Relaxed structures from a DFT study of Ba on Si's site in SiC (P63mc)

They can include metastable forms and reference structures, such as a clean host or a free molecule. Learned potentials proposed many of the starting structures, and made any amorphous part.

A periodic cell (BaC48Si47, charge -2), relaxed in r2SCAN:
96
Lattice="0 0 10.0772 9.2335 5.3309 0 0 10.6619 0" pbc="T T T"
Si 3.078 5.332 0.006
Si 6.156 10.663 0.006
Ba 9.227 5.33 0.074
C 1.535 2.658 1.878
C 4.62 2.669 1.879
C 0 5.329 1.878
C 3.078 5.332 1.888
C 6.166 5.333 1.877
C 1.534 8.006 1.876
C 4.615 7.999 1.878
C 7.7 7.989 1.877
C 3.068 10.663 1.877
C 6.156 10.662 1.888
C 7.7 13.336 1.877
C 0.001 0.001 2.525
Si 3.074 1.776 2.511
Si 1.538 4.442 2.508
Si 4.617 4.444 2.508
Si -0.001 7.113 2.511
Si 3.076 7.109 2.507
Si 6.159 7.107 2.511
Si 4.615 9.775 2.508
Si 7.693 9.773 2.508
Si 6.156 12.44 2.508
Si -0.001 1.8 2.629
Si 7.674 4.432 2.629
Si 1.557 9.763 2.629
C 3.069 1.773 4.41
C 4.599 4.435 4.396
C 1.539 4.463 4.396
C -0.001 7.118 4.41
C 3.094 7.098 4.396
C 6.163 7.104 4.41
C 4.633 9.765 4.396
C 7.694 9.794 4.396
C 6.138 12.43 4.397
C -0.001 1.863 4.503
C 7.62 4.401 4.502
C 1.611 9.731 4.502
Si -0.001 0.001 4.955
Si 4.608 2.662 5.033
Si 0 5.342 5.034
Si 3.078 5.332 5.029
Si 4.625 7.992 5.033
Si 6.155 10.662 5.028
Si 1.544 2.703 5.053
Si 6.121 5.318 5.053
Si 1.569 7.973 5.053
Si 7.69 8.035 5.053
Si 3.112 10.648 5.053
Si 7.665 13.306 5.052
C 1.552 2.707 6.903
C 4.614 2.664 6.922
C 0 5.334 6.922
C 3.078 5.331 6.912
C 6.113 5.323 6.903
C 1.567 7.964 6.902
C 4.618 7.997 6.921
C 7.68 8.039 6.903
C 3.119 10.653 6.902
C 6.155 10.663 6.911
C 7.665 13.296 6.902
C 9.232 5.331 6.955
Si 1.603 0.926 7.519
Si 0 3.551 7.544
Si 6.159 3.557 7.543
Si 7.63 6.26 7.518
Si 0.001 8.81 7.517
Si 3.074 8.887 7.543
Si 3.088 3.562 7.568
Si 1.543 6.208 7.567
Si 4.606 6.224 7.567
Si 6.147 8.895 7.567
Si 7.693 11.539 7.567
Si 4.628 11.555 7.568
C 1.943 1.122 9.262
C 7.288 6.459 9.261
C 0.002 8.414 9.26
C 0 3.529 9.441
C 6.183 3.572 9.441
C 3.055 8.898 9.44
C 3.141 3.613 9.458
C 1.563 6.136 9.458
C 4.535 6.243 9.457
C 6.096 8.949 9.457
C 7.674 11.469 9.457
C 4.699 11.575 9.459
Si 1.612 2.703 10.036
Si 6.086 5.377 10.037
Si 1.538 7.914 10.036
Si 7.623 8.039 10.037
Si 3.146 10.706 10.036
Si 7.698 13.245 10.037
Si 4.64 2.68 10.063
Si 4.594 8.01 10.062
Si 9.232 10.637 10.062

A periodic cell (BaC48Si47), relaxed in r2SCAN:
96
Lattice="0 0 10.0772 9.2335 5.3309 0 0 10.6619 0" pbc="T T T"
Si 3.055 5.319 0.001
Ba 8.919 5.477 0.018
Si 6.148 10.688 0.002
C 1.551 2.651 1.883
C 0.013 5.32 1.875
C 3.09 5.317 1.883
C 6.182 5.326 1.867
C 1.562 7.979 1.894
C 4.627 7.989 1.875
C 7.712 7.973 1.865
C 3.098 10.649 1.893
C 6.171 10.654 1.883
C 4.632 13.318 1.877
C 7.71 13.32 1.886
C 0.068 10.614 2.318
Si 1.549 4.433 2.514
Si 4.62 4.426 2.507
Si 0.018 7.098 2.518
Si 3.094 7.089 2.517
Si 6.159 7.103 2.506
Si 4.635 9.766 2.515
Si 7.708 9.773 2.506
Si 3.092 12.423 2.517
Si 6.164 12.428 2.515
Si 0.033 1.79 2.597
Si 1.61 9.729 2.607
Si 7.693 15.063 2.604
C 1.541 4.44 4.401
C 4.611 4.428 4.389
C 0.009 7.106 4.413
C 3.095 7.093 4.404
C 6.164 7.1 4.396
C 4.633 9.763 4.403
C 7.702 9.782 4.388
C 3.082 12.428 4.413
C 6.156 12.433 4.403
C 0.003 1.792 4.473
C 1.587 9.742 4.495
C 7.677 15.087 4.476
Si 1.555 2.675 5.048
Si 0.006 5.329 5.032
Si 3.08 5.322 5.024
Si 6.129 5.318 5.021
Si 4.625 7.99 5.029
Si 7.69 8.022 5.018
Si 6.161 10.66 5.024
Si 4.619 13.319 5.033
Si 7.691 13.304 5.048
Si 1.564 7.971 5.055
Si 0.015 10.648 5.071
Si 3.109 10.65 5.057
C 1.547 2.683 6.914
C 4.616 2.666 6.921
C 3.067 5.325 6.905
C 6.1 5.317 6.876
C 1.558 7.973 6.919
C 4.614 7.996 6.917
C 7.678 8.046 6.872
C 3.104 10.655 6.919
C 6.153 10.669 6.905
C 9.232 10.659 6.92
C 7.683 13.306 6.916
C 9.209 5.339 7.014
Si 7.589 6.28 7.44
Si 0 3.55 7.535
Si 4.585 6.222 7.54
Si 6.139 8.907 7.539
Si 6.158 14.215 7.536
Si 3.086 3.56 7.556
Si 1.539 6.205 7.562
Si 0.007 8.814 7.556
Si 3.076 8.886 7.554
Si 7.691 11.536 7.555
Si 1.598 11.579 7.564
Si 4.626 11.556 7.562
C 7.144 6.548 9.204
C 3.12 3.589 9.45
C 6.186 3.576 9.439
C 4.509 6.246 9.437
C 0.035 8.529 9.362
C 3.067 8.893 9.449
C 9.231 8.855 9.437
C 6.087 8.96 9.435
C 7.683 11.493 9.448
C 1.833 11.69 9.356
C 1.553 6.157 9.452
C 4.669 11.572 9.452
Si 7.611 8.124 10.05
Si 1.602 2.679 10.057
Si 0.005 5.314 10.064
Si 5.996 5.349 10.051
Si 1.567 7.933 10.071
Si 4.587 8.013 10.064
Si 3.125 10.679 10.066
Si 4.63 13.33 10.066
Si 7.703 13.255 10.065

A periodic cell (BaC48Si47, atomic moments summing to 1.1 μB), relaxed in r2SCAN:
96
Lattice="0 0 10.0772 9.2335 5.3309 0 0 10.6619 0" pbc="T T T"
Si 3.079 5.34 -0.001
Si 6.177 10.664 0
Ba 9.211 5.481 0.059
C 1.539 2.651 1.873
C 0.003 5.324 1.875
C 3.079 5.328 1.882
C 6.159 5.327 1.884
C 1.537 7.994 1.881
C 4.615 7.993 1.874
C 7.696 7.982 1.882
C 3.073 10.657 1.872
C 6.16 10.654 1.882
C 4.62 13.321 1.874
C 7.697 13.323 1.883
Si 1.54 4.444 2.509
Si 4.605 4.43 2.513
Si 0.001 7.102 2.517
Si 3.078 7.101 2.511
Si 6.146 7.104 2.517
Si 4.623 9.766 2.508
Si 7.697 9.779 2.514
Si 3.083 12.432 2.511
Si 6.153 12.43 2.51
C 9.23 15.974 2.456
Si 0.003 1.83 2.629
Si 1.589 9.731 2.616
Si 7.641 15.059 2.62
C 4.603 4.432 4.398
C 1.537 4.451 4.393
C 3.084 7.101 4.399
C 6.157 7.102 4.409
C 4.627 9.764 4.392
C 7.694 9.782 4.399
C 3.072 12.432 4.404
C 6.145 12.431 4.398
C 9.232 12.441 4.412
C 7.654 4.418 4.493
C 9.232 7.144 4.491
C 1.569 9.753 4.491
Si 1.55 2.692 5.042
Si 0.001 5.335 5.033
Si 3.074 5.33 5.026
Si 6.122 5.32 5.043
Si 4.618 7.993 5.029
Si 7.682 8.023 5.043
Si 3.108 10.652 5.039
Si 6.155 10.661 5.026
Si 4.612 13.32 5.032
Si 9.228 5.328 5.084
Si 1.554 7.973 5.053
Si 7.677 13.303 5.054
C 1.55 2.698 6.895
C 4.615 2.663 6.92
C 3.073 5.326 6.906
C 6.112 5.323 6.9
C 1.556 7.971 6.908
C 4.614 7.996 6.918
C 7.676 8.033 6.901
C 3.114 10.65 6.89
C 6.155 10.666 6.907
C 9.232 10.659 6.921
C 7.675 13.304 6.91
C 0.001 0.007 7.021
Si 0.003 3.551 7.536
Si 4.589 6.223 7.547
Si 7.614 6.262 7.484
Si 3.072 8.886 7.541
Si 6.138 8.907 7.545
Si 1.629 11.596 7.516
Si 6.158 14.212 7.542
Si 3.089 3.562 7.556
Si 1.543 6.205 7.558
Si 0.002 8.799 7.562
Si 7.692 11.537 7.559
Si 4.629 11.552 7.557
C 7.235 6.471 9.271
C 0.006 8.518 9.327
C 1.967 11.777 9.269
C 0.009 3.52 9.438
C 4.547 6.245 9.445
C 3.063 8.896 9.44
C 6.104 8.933 9.442
C 6.18 14.223 9.441
C 3.142 3.615 9.451
C 1.565 6.153 9.452
C 7.69 11.483 9.453
C 4.709 11.559 9.451
Si 1.631 2.726 10.042
Si 1.534 7.932 10.043
Si 3.174 10.686 10.04
Si 7.71 13.259 10.046
Si 0.009 5.315 10.062
Si 6.041 5.331 10.064
Si 4.59 8.009 10.063
Si 7.628 8.091 10.063
Si 4.64 13.328 10.061

A periodic cell (BaC48Si47, charge +2, atomic moments summing to 1.1 μB), relaxed in r2SCAN:
96
Lattice="0 0 10.0772 9.2335 5.3309 0 0 10.6619 0" pbc="T T T"
Si 1.597 2.767 0.002
Si 3.078 5.333 0.004
Si 6.04 5.329 0.004
Si 1.598 7.902 0.003
Si 7.639 8.098 0.003
Ba 0.007 10.663 0.03
Si 3.194 10.662 0.002
Si 6.157 10.664 0.004
Si 7.635 13.231 0.004
C 1.534 2.655 1.885
C 4.617 2.668 1.877
C 3.076 5.332 1.879
C 6.164 5.331 1.886
C 1.534 8.006 1.886
C 4.615 7.998 1.877
C 7.7 7.986 1.885
C 3.067 10.663 1.885
C 6.156 10.662 1.879
C 9.232 10.66 1.876
C 7.697 13.335 1.887
C 9.232 5.33 2.433
Si 3.084 1.781 2.523
Si 4.604 4.438 2.518
Si 1.537 4.452 2.517
Si 3.086 7.102 2.518
Si 6.147 7.112 2.523
Si 4.625 9.769 2.518
Si 7.692 9.783 2.517
Si 6.143 12.432 2.518
Si 9.231 12.431 2.521
Si 7.63 4.406 2.63
Si 9.232 7.179 2.632
Si 1.6 9.737 2.632
C 3.075 1.777 4.41
C 4.607 4.439 4.398
C 1.538 4.452 4.397
C 3.085 7.105 4.399
C 6.157 7.107 4.41
C 4.624 9.77 4.398
C 7.694 9.782 4.397
C 6.147 12.436 4.398
C 9.232 12.441 4.409
C 0 1.811 4.499
C 7.664 4.425 4.497
C 1.569 9.757 4.499
Si 1.555 2.695 5.04
Si 4.617 2.667 5.028
Si 0 5.331 5.027
Si 3.077 5.332 5.02
Si 6.123 5.331 5.041
Si 1.554 7.969 5.041
Si 4.617 7.998 5.028
Si 7.678 8.025 5.041
Si 3.111 10.663 5.04
Si 6.156 10.663 5.02
Si 7.678 13.3 5.041
Si 0 0 5.068
C 1.554 2.701 6.904
C 4.619 2.669 6.917
C -0.001 5.328 6.916
C 3.077 5.332 6.901
C 6.116 5.326 6.905
C 1.561 7.967 6.905
C 4.613 8 6.917
C 7.679 8.032 6.905
C 3.118 10.659 6.904
C 6.156 10.662 6.901
C 7.672 13.298 6.905
C -0.001 0.002 7.031
Si 1.617 0.933 7.474
Si 0.001 3.555 7.534
Si 3.096 3.572 7.541
Si 6.156 3.554 7.535
Si 1.545 6.196 7.541
Si 4.593 6.229 7.541
Si 7.618 6.263 7.473
Si 0.001 8.8 7.475
Si 3.078 8.887 7.534
Si 6.138 8.903 7.541
Si 7.69 11.527 7.541
Si 4.643 11.559 7.542
C 1.96 1.132 9.287
C 7.279 6.459 9.289
C 0 8.406 9.29
C 0.001 3.527 9.44
C 3.131 3.597 9.44
C 6.179 3.569 9.44
C 1.549 6.158 9.439
C 4.556 6.247 9.439
C 3.056 8.899 9.44
C 6.105 8.928 9.439
C 7.688 11.487 9.439
C 4.679 11.577 9.44
Si 4.633 2.677 10.073
Si 0 5.312 10.072
Si 4.6 8.007 10.073

A periodic cell (BaC48Si47, charge +2, atomic moments summing to 2.2 μB), relaxed in r2SCAN:
96
Lattice="0 0 10.0772 9.2335 5.3309 0 0 10.6619 0" pbc="T T T"
Ba 0.003 0.003 0.014
Si 1.597 2.767 0.005
Si 3.079 5.332 0.004
Si 6.041 5.329 0.006
Si 1.598 7.899 0.006
Si 7.639 8.098 0.006
Si 3.194 10.663 0.005
Si 6.156 10.663 0.004
Si 7.635 13.23 0.006
C 1.535 2.659 1.887
C 4.617 2.667 1.876
C -0.001 5.33 1.876
C 3.077 5.331 1.879
C 6.162 5.331 1.887
C 1.535 8.005 1.886
C 4.614 7.998 1.876
C 7.698 7.99 1.887
C 3.069 10.663 1.887
C 6.155 10.662 1.88
C 7.697 13.334 1.887
C 9.232 5.331 2.414
Si 3.083 1.781 2.523
Si 4.604 4.437 2.518
Si 1.538 4.454 2.518
Si 3.086 7.102 2.518
Si 6.147 7.112 2.522
Si 4.625 9.768 2.518
Si 7.692 9.785 2.518
Si 6.144 12.433 2.518
Si 9.232 12.431 2.522
Si 7.633 4.408 2.624
Si 9.231 7.177 2.625
Si 1.597 9.739 2.626
C 3.076 1.777 4.41
C 4.608 4.438 4.398
C 1.538 4.452 4.398
C -0.001 7.11 4.409
C 3.085 7.104 4.398
C 6.156 7.108 4.409
C 4.623 9.769 4.398
C 7.694 9.783 4.398
C 6.146 12.435 4.398
C -0.001 1.807 4.496
C 7.668 4.428 4.495
C 1.564 9.759 4.496
Si 1.555 2.694 5.039
Si 4.617 2.666 5.029
Si 0 5.332 5.028
Si 3.078 5.332 5.021
Si 6.123 5.332 5.039
Si 1.555 7.97 5.039
Si 4.616 7.997 5.029
Si 7.678 8.025 5.039
Si 3.11 10.663 5.04
Si 6.155 10.663 5.021
Si 7.678 13.3 5.039
Si 0 0.001 5.076
C 1.554 2.702 6.904
C 4.62 2.668 6.918
C 0 5.328 6.917
C 3.078 5.332 6.902
C 6.118 5.327 6.903
C 1.562 7.967 6.904
C 4.614 7.999 6.917
C 7.68 8.032 6.903
C 3.116 10.658 6.904
C 6.156 10.663 6.902
C 7.671 13.298 6.903
C 0 0.001 7.041
Si 1.62 0.936 7.476
Si 0.001 3.555 7.535
Si 3.097 3.573 7.542
Si 6.156 3.555 7.535
Si 1.546 6.196 7.542
Si 4.594 6.228 7.542
Si 7.615 6.266 7.476
Si 0 8.793 7.476
Si 3.078 8.886 7.535
Si 6.139 8.904 7.542
Si 7.69 11.527 7.542
Si 4.642 11.558 7.542
C 1.963 1.134 9.293
C 7.275 6.463 9.294
C 0 8.401 9.294
C 0.001 3.526 9.441
C 3.131 3.597 9.441
C 6.181 3.569 9.441
C 1.55 6.156 9.439
C 4.557 6.246 9.439
C 3.054 8.901 9.441
C 6.106 8.928 9.44
C 7.687 11.486 9.439
C 4.679 11.576 9.44
Si 4.633 2.676 10.072
Si 0 5.312 10.072
Si 4.6 8.007 10.072

A periodic cell (BaC48Si47, charge -1, atomic moments summing to 0.6 μB), relaxed in r2SCAN:
96
Lattice="0 0 10.0772 9.2335 5.3309 0 0 10.6619 0" pbc="T T T"
Si 3.083 5.343 0
Si 6.168 10.663 0
Ba 0.137 0.084 0.109
C 1.53 2.652 1.869
C 4.616 2.666 1.874
C 3.074 5.33 1.882
C 6.156 5.329 1.879
C 1.532 8.003 1.875
C 4.612 7.996 1.873
C 7.695 7.99 1.875
C 3.061 10.663 1.869
C 6.152 10.661 1.882
C 9.229 10.66 1.873
C 7.692 13.332 1.879
Si 3.076 1.778 2.507
Si 1.534 4.447 2.504
Si 4.61 4.443 2.507
C 9.207 5.318 2.48
Si 3.074 7.106 2.506
Si 6.152 7.104 2.51
Si 4.617 9.769 2.504
Si 7.69 9.775 2.507
Si 6.151 12.436 2.507
Si 9.226 12.441 2.51
Si 7.644 4.416 2.622
Si 9.218 7.146 2.624
Si 1.562 9.745 2.624
C 3.071 1.775 4.401
C 4.601 4.436 4.395
C 1.536 4.46 4.389
C 3.087 7.103 4.394
C 6.159 7.104 4.407
C 4.629 9.765 4.389
C 7.693 9.787 4.395
C 6.141 12.431 4.395
C 9.23 12.447 4.407
C 7.632 4.408 4.498
C 9.232 7.165 4.492
C 1.586 9.747 4.492
Si 1.547 2.702 5.035
Si 4.612 2.664 5.029
Si 3.077 5.334 5.023
Si 9.226 5.329 5.025
Si 1.558 7.975 5.049
Si 4.622 7.993 5.029
Si 7.684 8.026 5.049
Si 3.111 10.653 5.036
Si 6.156 10.662 5.024
Si 9.232 10.67 5.029
Si 6.123 5.322 5.053
Si 7.669 13.306 5.053
C 1.553 2.712 6.886
C 4.617 2.667 6.917
C 0.002 5.335 6.917
C 3.08 5.336 6.906
C 6.122 5.326 6.906
C 1.561 7.972 6.903
C 4.619 7.998 6.917
C 7.683 8.03 6.903
C 3.123 10.654 6.886
C 6.16 10.663 6.906
C 7.673 13.303 6.907
C 0.006 0.005 6.972
Si 1.614 0.934 7.472
Si 0 3.554 7.534
Si 6.162 3.559 7.544
Si 7.634 6.257 7.536
Si 0.001 8.817 7.536
Si 3.077 8.887 7.534
Si 3.092 3.568 7.551
Si 1.545 6.21 7.559
Si 4.61 6.226 7.561
Si 6.149 8.896 7.559
Si 7.696 11.543 7.561
Si 4.635 11.557 7.551
C 2.008 1.16 9.216
C 7.349 6.421 9.296
C 0 8.488 9.296
C 0.001 3.532 9.434
C 3.143 3.617 9.445
C 6.177 3.568 9.44
C 3.058 8.898 9.434
C 4.704 11.578 9.445
C 1.563 6.148 9.451
C 4.553 6.24 9.453
C 6.105 8.943 9.451
C 7.68 11.487 9.452
Si 1.613 2.748 10.036
Si 6.103 5.365 10.041
Si 1.534 7.922 10.037
Si 7.627 8.032 10.037
Si 3.186 10.687 10.036
Si 7.697 13.267 10.041
Si 4.644 2.683 10.06
Si -0.001 5.315 10.059
Si 4.601 8.006 10.059

A periodic cell (BaC48Si47, charge +1, atomic moments summing to 1.7 μB), relaxed in r2SCAN:
96
Lattice="0 0 10.0772 9.2335 5.3309 0 0 10.6619 0" pbc="T T T"
Si 3.075 5.322 0.004
Si 6.145 10.664 0.004
C 1.533 2.657 1.885
C 4.615 2.667 1.875
C 3.074 5.325 1.882
C 6.16 5.33 1.88
C 1.536 7.996 1.88
C 4.612 7.995 1.873
C 7.693 7.994 1.879
C 3.068 10.662 1.885
C 6.149 10.665 1.882
C 9.228 10.658 1.873
C 7.697 13.331 1.88
C -0.001 10.66 2.416
Si 3.081 1.779 2.519
Si 4.606 4.438 2.514
Si 1.533 4.45 2.515
Si 3.083 7.098 2.513
Si 6.147 7.11 2.514
Si 4.621 9.766 2.515
Si 7.686 9.783 2.512
Si 6.144 12.435 2.514
Si 9.231 12.431 2.515
Si 7.634 4.408 2.614
Si 9.225 7.17 2.614
Si 1.59 9.735 2.614
C 3.073 1.775 4.409
C 4.606 4.437 4.396
C 1.535 4.451 4.398
C 3.086 7.101 4.396
C 6.156 7.106 4.405
C 4.623 9.767 4.398
C 7.692 9.784 4.395
C 6.145 12.435 4.397
C 9.232 12.441 4.406
C 7.668 4.427 4.489
C 9.231 7.139 4.489
C 1.564 9.756 4.489
Si 1.55 2.692 5.04
Si 4.615 2.666 5.03
Si 3.076 5.33 5.023
Si 6.124 5.329 5.039
Si 1.556 7.97 5.038
Si 4.617 7.994 5.03
Si 7.679 8.025 5.038
Si 3.106 10.659 5.039
Si 6.154 10.662 5.023
Si 9.23 10.664 5.03
Si 7.677 13.302 5.04
Si 0 0 5.079
C 1.55 2.7 6.904
C 4.617 2.666 6.918
C 3.076 5.332 6.904
C 6.118 5.322 6.9
C 1.562 7.968 6.899
C 4.615 7.996 6.918
C 7.682 8.032 6.898
C 3.114 10.655 6.903
C 6.157 10.659 6.904
C 9.232 10.661 6.918
C 7.67 13.299 6.901
C 9.227 5.328 7.036
Si 1.613 0.931 7.48
Si 3.094 3.571 7.544
Si 6.157 3.554 7.539
Si 4.598 6.223 7.55
Si 7.606 6.27 7.505
Si 0.001 8.785 7.504
Si 3.077 8.881 7.537
Si 9.23 8.886 7.538
Si 4.64 11.555 7.543
Si 1.544 6.201 7.551
Si 6.142 8.897 7.551
Si 7.689 11.531 7.55
C 7.279 6.467 9.293
C 0.008 8.4 9.293
C 1.962 11.793 9.29
C 3.124 3.587 9.441
C 6.178 3.567 9.441
C 1.558 6.142 9.444
C 4.54 6.232 9.444
C 3.055 8.889 9.44
C 6.097 8.942 9.444
C 9.225 8.861 9.441
C 7.668 11.478 9.445
C 4.668 11.575 9.44
Si 4.632 2.676 10.069
Si 1.588 2.757 10.075
Si 6.054 5.346 10.063
Si 1.576 7.895 10.063
Si 4.6 7.999 10.063
Si 7.623 8.079 10.063
Si 9.227 10.645 10.064
Si 3.182 10.658 10.075
Si 7.658 13.232 10.064
Ba 9.209 15.976 10.066

A periodic cell (BaC48Si47, charge -2), relaxed in r2SCAN:
96
Lattice="0 0 10.0772 9.2335 5.3309 0 0 10.6619 0" pbc="T T T"
Si 4.639 2.688 0.004
Si -0.001 5.312 0.009
Si 3.108 5.34 0.004
Si 6.173 5.341 0.009
Si 1.531 7.964 0.003
Si 4.592 8.019 0.003
Si 3.062 10.671 0.009
Si 6.123 10.672 0.003
Si 7.702 13.296 0.003
C 1.938 2.895 1.722
C 7.278 8.239 1.716
C 0.002 10.183 1.717
C 6.188 5.35 1.895
C 3.146 5.387 1.887
C 1.557 7.906 1.887
C 4.529 8.023 1.887
C 9.232 10.628 1.892
C 3.048 10.677 1.891
C 6.087 10.724 1.886
C 7.676 13.238 1.887
C 4.7 13.358 1.887
Si 3.142 1.834 2.486
Si 1.621 4.47 2.486
Si 4.646 4.459 2.508
Si 3.076 7.106 2.514
Ba 9.217 7.101 2.497
Si 6.08 7.165 2.486
Si 1.526 9.683 2.487
Si 4.584 9.789 2.505
Si 7.609 9.809 2.487
Si 6.153 12.439 2.514
Si 9.231 12.403 2.506
Si 7.708 15.011 2.486
C 3.072 1.79 4.408
C 1.547 4.431 4.408
C 4.626 4.448 4.407
C 0 7.097 4.405
C 3.078 7.108 4.404
C 6.161 7.121 4.407
C 1.525 9.771 4.407
C 4.607 9.778 4.405
C 7.686 9.762 4.407
C 6.155 12.439 4.404
C 7.709 15.103 4.408
C 0 1.777 4.894
Si 4.62 2.669 5.024
Si 0.001 5.314 5.02
Si 3.082 5.332 5.024
Si 6.171 5.34 5.021
Si 1.539 7.992 5.023
Si 4.614 8 5.024
Si 3.064 10.671 5.02
Si 6.151 10.664 5.023
Si 7.696 13.323 5.024
Si 1.54 2.666 5.132
Si 7.694 7.998 5.134
Si 0.002 10.66 5.134
C 0 5.32 6.918
C 3.093 5.342 6.907
C 6.167 5.337 6.919
C 1.543 7.977 6.906
C 4.599 8.003 6.906
C 3.068 10.668 6.918
C 6.141 10.674 6.906
C 4.634 13.335 6.907
C 7.692 13.309 6.906
C 1.587 2.693 7.008
C 7.646 8.025 7.01
C 0.001 10.605 7.009
Si 1.546 6.205 7.549
Si 4.627 6.232 7.549
Si 3.063 8.886 7.549
Si 7.689 11.537 7.549
Si 4.609 11.564 7.549
Si 6.172 14.217 7.549
Si 1.537 0.891 7.588
Si 0.001 3.551 7.588
Si 3.124 3.581 7.557
Si 7.7 6.222 7.588
Si 0.002 8.83 7.556
Si 6.109 8.913 7.556
C 3.151 3.596 9.4
C 1.55 6.195 9.445
C 4.635 6.24 9.445
C 0.001 8.798 9.398
C 3.052 8.889 9.444
C 6.08 8.929 9.397
C 7.685 11.526 9.445
C 4.601 11.572 9.445
C 6.183 14.221 9.446
C 1.532 0.893 9.476
C 0 3.546 9.476
C 7.704 6.225 9.478
Si 7.609 8.047 10.046
Si 0.002 10.564 10.046
Si 1.62 2.712 10.051

A periodic cell (BaC48Si47), relaxed in r2SCAN:
96
Lattice="0 0 10.0772 9.2335 5.3309 0 0 10.6619 0" pbc="T T T"
Si 1.602 2.701 0.007
Si 4.628 2.685 0.007
Si 0.004 5.327 0.011
Si 3.099 5.333 0.006
Si 6.163 5.336 0.002
Si 3.078 10.668 0.01
C 7.269 8.32 1.742
C 0.073 10.144 1.746
C 1.772 2.797 1.811
C 4.662 2.694 1.89
C 0.01 5.321 1.897
C 3.124 5.356 1.89
C 6.198 5.355 1.896
C 1.566 7.924 1.886
C 4.533 8.03 1.876
C 3.076 10.675 1.896
C 6.105 10.725 1.886
C 7.683 13.241 1.877
Ba 8.896 6.916 2.24
Si 3.098 1.82 2.518
Si 1.587 4.436 2.518
Si 4.629 4.45 2.523
Si 0.015 7.083 2.523
Si 3.075 7.082 2.525
Si 6.015 7.151 2.528
Si 1.627 9.67 2.54
Si 4.601 9.801 2.521
Si 7.645 9.903 2.539
Si 6.132 12.451 2.525
Si 7.668 14.965 2.53
C 3.091 1.789 4.42
C 1.555 4.446 4.42
C 4.633 4.452 4.416
C 0.01 7.107 4.414
C 3.088 7.109 4.411
C 6.168 7.124 4.411
C 1.553 9.768 4.423
C 4.622 9.782 4.413
C 7.696 9.785 4.422
C 6.162 12.448 4.411
C 7.717 15.105 4.412
C 0.015 1.783 4.696
Si 4.625 2.673 5.04
Si 0.018 5.327 5.039
Si 3.088 5.333 5.039
Si 6.171 5.338 5.034
Si 1.551 7.991 5.039
Si 4.617 8.008 5.036
Si 3.085 10.679 5.039
Si 6.157 10.675 5.039
Si 7.705 13.321 5.037
Si 0.022 0.019 5.093
Si 1.541 2.665 5.072
Si 7.723 8.004 5.093
C 4.634 2.677 6.922
C 0.009 5.328 6.929
C 3.096 5.341 6.921
C 6.172 5.34 6.928
C 1.55 7.983 6.918
C 4.609 8.003 6.915
C 3.082 10.671 6.929
C 6.149 10.678 6.918
C 7.698 13.317 6.916
C 1.576 2.686 6.973
C 7.67 8.02 6.982
C 0.01 10.628 6.983
Si 0.008 8.845 7.541
Si 6.125 8.911 7.538
Si 1.55 0.901 7.571
Si 0.017 3.555 7.57
Si 3.109 3.572 7.561
Si 1.553 6.209 7.557
Si 4.627 6.229 7.552
Si 7.707 6.224 7.568
Si 3.072 8.892 7.55
Si 7.698 11.541 7.551
Si 4.616 11.569 7.557
Si 6.17 14.219 7.553
C 3.123 3.581 9.426
C 0.002 8.8 9.411
C 3.057 8.891 9.445
C 6.081 8.93 9.408
C 7.69 11.53 9.446
C 1.543 0.892 9.473
C 0.004 3.554 9.474
C 1.552 6.199 9.452
C 4.633 6.235 9.451
C 7.711 6.229 9.489
C 4.606 11.573 9.452
C 6.177 14.222 9.452
Si 7.616 8.079 9.968
Si 0.035 10.557 9.972
Si 1.548 7.963 10.076
Si 4.583 8.011 10.067
Si 6.13 10.688 10.076
Si 7.691 13.293 10.068

A periodic cell (BaC48Si47, atomic moments summing to 1.1 μB), relaxed in r2SCAN:
96
Lattice="0 0 10.0772 9.2335 5.3309 0 0 10.6619 0" pbc="T T T"
Si 0.003 5.323 0.003
Si 3.072 10.668 0.002
C 7.276 8.268 1.704
C 0.027 10.164 1.704
C 1.797 2.814 1.786
C 0.003 5.31 1.89
C 3.127 5.363 1.881
C 6.191 5.351 1.891
C 1.558 7.918 1.879
C 4.534 8.025 1.874
C 3.062 10.675 1.889
C 6.096 10.719 1.879
C 7.678 13.242 1.874
C 4.67 13.354 1.881
Si 3.114 1.825 2.492
Si 1.598 4.45 2.492
Si 4.634 4.453 2.51
Si 0.004 7.078 2.508
Si 3.074 7.091 2.512
Si 6.043 7.151 2.494
Si 1.58 9.677 2.498
Si 4.592 9.793 2.507
Si 7.631 9.857 2.498
Si 6.138 12.444 2.512
Si 7.676 14.986 2.494
Ba 9.033 6.994 2.577
C 3.085 1.79 4.408
C 1.553 4.442 4.408
C 4.633 4.452 4.406
C 0.007 7.104 4.402
C 3.086 7.11 4.4
C 6.173 7.125 4.401
C 1.54 9.775 4.405
C 4.617 9.782 4.402
C 7.697 9.774 4.404
C 6.161 12.446 4.4
C 7.718 15.111 4.401
C 0.021 1.789 4.943
Si 4.63 2.675 5.029
Si 0.013 5.328 5.029
Si 3.092 5.338 5.029
Si 6.17 5.339 5.027
Si 1.548 7.987 5.026
Si 4.613 8.008 5.026
Si 3.082 10.675 5.029
Si 6.152 10.674 5.026
Si 7.703 13.318 5.027
Si 1.603 2.702 5.123
Si 7.66 8.039 5.144
Si 0.02 10.61 5.144
C 4.634 2.676 6.912
C 0.006 5.327 6.918
C 3.095 5.34 6.912
C 6.17 5.339 6.918
C 1.546 7.984 6.906
C 4.608 8.003 6.905
C 3.077 10.669 6.918
C 6.148 10.675 6.906
C 7.697 13.316 6.906
C 1.579 2.688 6.996
C 7.666 8.021 7.004
C 0.007 10.625 7.005
Si 1.552 6.21 7.549
Si 4.627 6.231 7.548
Si 3.07 8.889 7.546
Si 7.694 11.541 7.546
Si 4.616 11.566 7.549
Si 6.171 14.218 7.548
Si 0.013 3.565 7.586
Si 3.121 3.579 7.567
Si 7.696 6.22 7.585
Si 0.006 8.833 7.551
Si 6.113 8.915 7.55
Si 1.556 11.556 7.586
C 3.127 3.582 9.421
C 1.55 6.2 9.443
C 4.633 6.235 9.445
C 0.001 8.808 9.403
C 3.057 8.89 9.44
C 6.09 8.924 9.402
C 7.689 11.53 9.44
C 4.606 11.57 9.443
C 6.178 14.222 9.445
C 1.54 0.892 9.47
C 0.003 3.552 9.47
C 7.709 6.228 9.479
Si 7.63 8.052 10.001
Si 0.017 10.579 10.001
Si 1.594 2.697 10.075
Si 4.631 2.684 10.076
Si 3.101 5.334 10.076
Si 6.166 5.337 10.076
Si 1.54 7.966 10.069
Si 4.589 8.013 10.064
Si 6.13 10.678 10.069
Si 7.695 13.296 10.065
